Relaxed structures: Fm-3m NdSe(100) on P-3m1 TiSe2(0001)

8 cells of NdSe(100) on 13 of TiSe2(0001), with [01-3] along [5-4-10]; the film is strained by +4.9% and −4.9% in the plane and +0.2% along its normal. The learned potential PET-MAD placed the film on the substrate, for up to three pairs of terminations. DFT then relaxed up to 6 Å on each side of the interface, with the rest of the substrate held and the rest of the film rigid, and the same atoms of each slab alone.

The interface (32 Nd, 84 Se and 26 Ti atoms), relaxed in r2SCAN+rVV10:
142
Lattice="-1.7731 9.2132 0 -14.1846 -6.1421 0 0 0 34.56" pbc="T T F"
Se -12.414 -5.119 6.598
Se -14.187 -2.047 6.598
Se -10.641 -2.048 6.598
Se -7.095 -2.048 6.598
Se -12.414 1.023 6.598
Se -8.868 1.023 6.598
Se -5.322 1.023 6.598
Se -1.775 1.024 6.598
Se -10.641 4.095 6.598
Se -7.095 4.095 6.598
Se -3.548 4.095 6.598
Se -5.322 7.166 6.598
Se -1.775 7.166 6.598
Ti -12.42 -3.082 8.116
Ti -8.874 -3.082 8.116
Ti -14.193 -0.011 8.116
Ti -10.647 -0.011 8.116
Ti -7.1 -0.011 8.116
Ti -3.554 -0.011 8.116
Ti -12.42 3.06 8.116
Ti -8.874 3.06 8.116
Ti -5.327 3.06 8.116
Ti -1.781 3.06 8.116
Ti -7.1 6.131 8.116
Ti -3.554 6.131 8.116
Ti -1.781 9.202 8.116
Se -14.188 -4.092 9.637
Se -10.642 -4.092 9.637
Se -12.415 -1.021 9.637
Se -8.868 -1.021 9.637
Se -5.322 -1.021 9.637
Se -14.188 2.05 9.637
Se -10.642 2.05 9.637
Se -7.095 2.05 9.637
Se -3.549 2.05 9.637
Se -8.868 5.121 9.637
Se -5.322 5.121 9.637
Se -1.776 5.121 9.637
Se -3.549 8.192 9.637
Se -12.416 -5.108 12.642
Se -14.166 -2.053 12.648
Se -10.653 -2.038 12.629
Se -7.114 -2.026 12.633
Se -12.408 1.014 12.607
Se -8.844 1.013 12.619
Se -5.315 1.03 12.635
Se -1.801 1.051 12.64
Se -10.657 4.083 12.62
Se -7.096 4.09 12.588
Se -3.524 4.096 12.615
Se -5.322 7.173 12.639
Se -1.781 7.155 12.605
Ti -8.883 -3.091 14.097
Ti -14.192 0.007 14.122
Ti -10.637 0.02 14.097
Ti -7.083 0.033 14.146
Ti -12.431 3.043 14.105
Ti -8.868 3.065 14.111
Ti -5.323 3.094 14.089
Ti -1.775 3.113 14.132
Ti -7.114 6.127 14.062
Ti -3.547 6.132 14.126
Ti -1.794 9.194 14.061
Ti -12.392 -3.061 14.171
Ti -3.552 -0.002 14.154
Se -8.854 5.144 15.635
Se -10.57 -4.139 15.723
Se -12.411 -0.995 15.674
Se -10.641 2.046 15.737
Se -14.219 2.1 15.71
Se -7.079 2.073 15.668
Se -3.581 2.087 15.726
Se -1.755 5.124 15.737
Se -5.351 5.159 15.731
Se -3.499 8.197 15.653
Se -14.187 -4.12 15.753
Se -5.306 -1.07 15.751
Se -8.875 -1.016 15.754
Nd -5.015 7.362 17.931
Nd -12.264 -4.533 18.04
Nd -10.88 -0.137 17.962
Nd -1.863 2.556 18.035
Nd -5.826 3.248 18.003
Nd -10.062 3.978 17.974
Nd -7.064 -0.98 18.131
Nd -15.025 0.538 18.077
Se -9.639 -2.72 18.776
Se -13.564 -1.948 18.764
Se -0.584 -0.059 18.762
Se -4.512 0.709 18.773
Se -8.469 1.566 18.762
Se -12.51 2.228 18.773
Se -3.405 4.986 18.775
Se -7.456 5.651 18.758
Se -12.181 -4.466 21.48
Se -7.08 -1.005 21.479
Se -11.061 -0.233 21.498
Se -15.057 0.529 21.485
Se -1.978 2.455 21.486
Se -5.964 3.218 21.495
Se -9.966 3.983 21.493
Se -4.871 7.434 21.494
Nd -9.632 -2.734 21.678
Nd -13.611 -1.964 21.68
Nd -0.549 -0.049 21.673
Nd -4.526 0.721 21.679
Nd -8.517 1.497 21.681
Nd -12.507 2.255 21.687
Nd -3.424 4.947 21.689
Nd -7.415 5.706 21.675
Nd -12.17 -4.454 24.612
Se -9.622 -2.727 24.573
Se -13.611 -1.959 24.573
Nd -7.073 -0.999 24.612
Nd -11.062 -0.231 24.612
Se -0.535 -0.04 24.573
Nd -15.052 0.537 24.612
Se -4.524 0.728 24.573
Se -8.514 1.496 24.573
Se -12.503 2.264 24.573
Nd -1.975 2.456 24.612
Nd -5.965 3.224 24.612
Nd -9.954 3.992 24.612
Se -3.416 4.951 24.573
Se -7.406 5.719 24.573
Nd -4.857 7.447 24.612
Nd -9.621 -2.725 27.485
Nd -13.611 -1.957 27.485
Nd -0.534 -0.038 27.485
Nd -4.524 0.73 27.485
Nd -8.513 1.498 27.485
Nd -12.503 2.266 27.485
Nd -3.416 4.953 27.485
Nd -7.405 5.721 27.485
Se -12.168 -4.453 27.821
Se -7.071 -0.998 27.821
Se -11.06 -0.23 27.821
Se -15.049 0.538 27.821
Se -1.973 2.457 27.821
Se -5.962 3.225 27.821
Se -9.952 3.993 27.821
Se -4.854 7.448 27.821

The strained slab of Fm-3m NdSe(100) alone (32 Nd and 32 Se atoms), relaxed in r2SCAN+rVV10:
64
Lattice="-1.7731 9.2132 0 -14.1846 -6.1421 0 0 0 23.04" pbc="T T F"
Se -9.619 -2.729 6.909
Se -13.608 -1.961 6.909
Se -0.532 -0.041 6.908
Se -4.521 0.726 6.908
Se -8.511 1.494 6.908
Se -12.5 2.262 6.908
Se -3.413 4.949 6.909
Se -7.402 5.717 6.909
Nd -12.168 -4.456 7.277
Nd -7.07 -1.001 7.277
Nd -11.059 -0.233 7.277
Nd -15.049 0.535 7.277
Nd -1.973 2.454 7.277
Nd -5.962 3.221 7.277
Nd -9.951 3.989 7.277
Nd -4.853 7.444 7.277
Nd -9.62 -2.731 9.981
Nd -13.609 -1.963 9.981
Nd -0.533 -0.044 9.98
Nd -4.523 0.724 9.98
Nd -8.512 1.492 9.98
Nd -12.501 2.26 9.98
Nd -3.414 4.947 9.981
Nd -7.403 5.715 9.981
Se -12.169 -4.458 10.125
Se -7.071 -1.003 10.126
Se -11.06 -0.235 10.126
Se -15.05 0.532 10.126
Se -1.974 2.452 10.125
Se -5.963 3.22 10.125
Se -9.952 3.987 10.125
Se -4.855 7.442 10.126
Se -9.62 -2.733 13.016
Se -13.61 -1.966 13.016
Se -0.533 -0.046 13.016
Se -4.523 0.722 13.016
Se -8.512 1.489 13.016
Se -12.502 2.257 13.016
Se -3.415 4.944 13.016
Se -7.404 5.712 13.016
Nd -12.169 -4.46 13.055
Nd -7.071 -1.005 13.055
Nd -11.061 -0.238 13.055
Nd -15.05 0.53 13.055
Nd -1.974 2.45 13.055
Nd -5.963 3.217 13.055
Nd -9.953 3.985 13.055
Nd -4.855 7.44 13.055
Nd -9.62 -2.732 15.928
Nd -13.609 -1.964 15.928
Nd -0.533 -0.044 15.928
Nd -4.522 0.724 15.928
Nd -8.511 1.491 15.928
Nd -12.501 2.259 15.928
Nd -3.414 4.946 15.928
Nd -7.403 5.714 15.928
Se -12.167 -4.459 16.264
Se -7.069 -1.004 16.264
Se -11.058 -0.237 16.264
Se -15.048 0.531 16.264
Se -1.971 2.451 16.264
Se -5.961 3.218 16.264
Se -9.95 3.986 16.264
Se -4.853 7.441 16.264
